Relaxed structures: P6/mmm YGa2(0001) on P63/mmc Ru(0001)

3 cells of YGa2(0001) on 7 of Ru(0001), with [01-10] along [5-4-10]; the film is strained by −1.0% and −1.0% in the plane and +1.2% along its normal. The learned potential PET-MAD placed the film on the substrate, for up to three pairs of terminations. DFT then relaxed up to 6 Å on each side of the interface, with the rest of the substrate held and the rest of the film rigid, and the same atoms of each slab alone.

The interface (18 Ga, 42 Ru and 9 Y atoms), relaxed in r2SCAN+rVV10:
69
Lattice="-1.3496 7.0126 0 -5.3983 -4.6751 0 0 0 38.4" pbc="T T F"
Ru -5.397 -3.118 7.664
Ru -4.048 -0.78 7.664
Ru -1.349 -0.78 7.664
Ru -5.397 1.557 7.664
Ru -2.698 1.557 7.664
Ru -4.048 3.895 7.664
Ru -1.349 3.895 7.664
Ru -5.398 -1.558 9.717
Ru -2.699 -1.558 9.717
Ru -4.049 0.779 9.717
Ru -1.349 0.78 9.717
Ru -5.398 3.117 9.717
Ru -2.699 3.117 9.717
Ru -1.349 5.455 9.717
Ru -5.399 -3.118 11.868
Ru -4.049 -0.78 11.868
Ru -1.35 -0.78 11.868
Ru -5.399 1.557 11.868
Ru -2.7 1.557 11.868
Ru -4.049 3.895 11.868
Ru -1.35 3.895 11.868
Ru -5.4 -1.543 14.021
Ru -2.7 -1.55 14.02
Ru -4.047 0.775 14.02
Ru -1.359 0.779 14.02
Ru -5.402 3.118 14.015
Ru -2.688 3.111 14.021
Ru -1.363 5.448 14.021
Ru -5.419 -3.103 16.094
Ru -4.048 -0.774 16.143
Ru -1.358 -0.775 16.143
Ru -5.402 1.542 16.094
Ru -2.702 1.555 16.143
Ru -4.035 3.908 16.09
Ru -1.353 3.898 16.18
Ru -5.398 3.122 18.102
Ru -5.343 -1.584 18.236
Ru -2.7 -1.601 18.229
Ru -4.094 0.808 18.229
Ru -1.312 0.806 18.229
Ru -2.754 3.091 18.236
Ru -1.356 5.522 18.237
Y -2.716 0.001 20.677
Y -5.412 3.114 20.716
Y -1.356 3.901 20.654
Ga -4.507 -1.555 22.807
Ga -4.967 0.779 22.803
Ga -0.911 1.565 22.798
Ga -3.163 2.333 22.803
Ga -3.607 4.67 22.796
Ga -1.819 6.239 22.805
Y -2.713 0 24.873
Y -5.412 3.117 24.862
Y -1.362 3.898 24.872
Ga -4.512 -1.558 26.913
Ga -4.962 0.78 26.931
Ga -0.914 1.559 26.931
Ga -3.163 2.338 26.913
Ga -3.613 4.676 26.931
Ga -1.813 6.234 26.913
Y -2.712 0 28.982
Y -5.411 3.116 28.982
Y -1.362 3.895 28.982
Ga -4.516 -1.561 30.829
Ga -4.965 0.777 30.837
Ga -0.917 1.556 30.837
Ga -3.166 2.335 30.829
Ga -3.616 4.673 30.837
Ga -1.816 6.231 30.829

The strained slab of P6/mmm YGa2(0001) alone (18 Ga and 9 Y atoms), relaxed in r2SCAN+rVV10:
27
Lattice="-1.3496 7.0126 0 -5.3983 -4.6751 0 0 0 23.04" pbc="T T F"
Y -2.722 0 6.523
Y -5.421 3.116 6.523
Y -1.372 3.896 6.523
Ga -4.521 -1.559 8.45
Ga -3.171 2.337 8.45
Ga -1.822 6.233 8.45
Ga -4.971 0.779 8.452
Ga -0.922 1.558 8.452
Ga -3.621 4.675 8.452
Y -2.721 0 10.548
Y -5.42 3.117 10.548
Y -1.371 3.896 10.548
Ga -4.52 -1.558 12.572
Ga -4.97 0.78 12.59
Ga -0.921 1.56 12.59
Ga -3.17 2.338 12.572
Ga -3.62 4.676 12.59
Ga -1.821 6.234 12.572
Y -2.72 0 14.641
Y -5.419 3.116 14.641
Y -1.37 3.896 14.641
Ga -4.523 -1.561 16.488
Ga -4.973 0.777 16.496
Ga -0.924 1.556 16.496
Ga -3.173 2.335 16.488
Ga -3.623 4.673 16.496
Ga -1.824 6.231 16.488

The interface (18 Ga, 42 Ru and 9 Y atoms), relaxed in r2SCAN+rVV10:
69
Lattice="-1.3496 7.0126 0 -5.3983 -4.6751 0 0 0 36" pbc="T T F"
Ru -5.397 -3.118 6.555
Ru -4.048 -0.78 6.555
Ru -1.349 -0.78 6.555
Ru -5.397 1.557 6.555
Ru -2.698 1.557 6.555
Ru -4.048 3.895 6.555
Ru -1.349 3.895 6.555
Ru -5.398 -1.558 8.607
Ru -2.699 -1.558 8.607
Ru -4.049 0.779 8.607
Ru -1.349 0.78 8.607
Ru -5.398 3.117 8.607
Ru -2.699 3.117 8.607
Ru -1.349 5.455 8.607
Ru -5.399 -3.118 10.759
Ru -4.049 -0.78 10.759
Ru -1.35 -0.78 10.759
Ru -5.399 1.557 10.759
Ru -2.7 1.557 10.759
Ru -4.049 3.895 10.759
Ru -1.35 3.895 10.759
Ru -5.407 -1.553 12.908
Ru -2.693 -1.557 12.907
Ru -4.05 0.79 12.906
Ru -1.363 0.776 12.904
Ru -5.404 3.109 12.906
Ru -2.694 3.11 12.905
Ru -1.353 5.455 12.916
Ru -5.419 -3.121 14.994
Ru -4.043 -0.763 14.994
Ru -1.326 -0.782 15.032
Ru -5.415 1.537 15.034
Ru -4.038 3.881 14.993
Ru -1.362 3.92 15.032
Ru -2.7 1.558 15.056
Ru -5.359 -1.568 17.02
Ru -2.728 -1.587 17.019
Ru -5.41 3.158 17.021
Ru -4.048 0.778 17.117
Ru -1.353 0.779 17.115
Ru -2.7 3.116 17.113
Ru -1.351 5.453 17.274
Ga -4.049 -2.337 19.146
Ga -1.919 -0.795 19.209
Ga -5.132 2.055 19.206
Ga -1.054 3.42 19.207
Ga -2.7 1.56 19.297
Ga -1.352 5.458 20.462
Y -4.263 -0.1 21.347
Y -0.477 1.04 21.347
Y -3.355 3.744 21.348
Ga -1.347 5.456 23.184
Ga -4.047 -2.335 23.38
Ga -2.698 1.56 23.369
Ga -2.233 -0.779 23.606
Ga -4.957 2.328 23.61
Ga -0.904 3.134 23.611
Y -4.497 0.003 25.502
Y -0.448 0.782 25.502
Y -3.147 3.898 25.502
Ga -4.049 -2.334 27.579
Ga -2.248 -0.777 27.569
Ga -2.699 1.562 27.579
Ga -4.948 2.34 27.569
Ga -0.899 3.119 27.569
Ga -1.35 5.458 27.579
Y -4.503 0.002 29.506
Y -0.455 0.782 29.506
Y -3.154 3.898 29.506

The strained slab of P6/mmm YGa2(0001) alone (18 Ga and 9 Y atoms), relaxed in r2SCAN+rVV10:
27
Lattice="-1.3496 7.0126 0 -5.3983 -4.6751 0 0 0 23.04" pbc="T T F"
Ga -4.045 -2.333 6.539
Ga -2.25 -0.773 6.54
Ga -2.695 1.563 6.541
Ga -4.949 2.344 6.542
Ga -0.9 3.123 6.54
Ga -1.346 5.459 6.538
Y -4.497 0.006 8.359
Y -0.448 0.785 8.359
Y -3.147 3.902 8.358
Ga -4.046 -2.332 10.49
Ga -2.248 -0.773 10.467
Ga -2.696 1.564 10.49
Ga -4.947 2.344 10.467
Ga -0.898 3.123 10.467
Ga -1.347 5.46 10.49
Y -4.496 0.006 12.498
Y -0.447 0.785 12.498
Y -3.147 3.902 12.498
Ga -4.048 -2.331 14.574
Ga -2.248 -0.773 14.565
Ga -2.698 1.565 14.574
Ga -4.947 2.344 14.565
Ga -0.898 3.123 14.565
Ga -1.349 5.461 14.574
Y -4.502 0.006 16.501
Y -0.454 0.785 16.501
Y -3.153 3.902 16.501
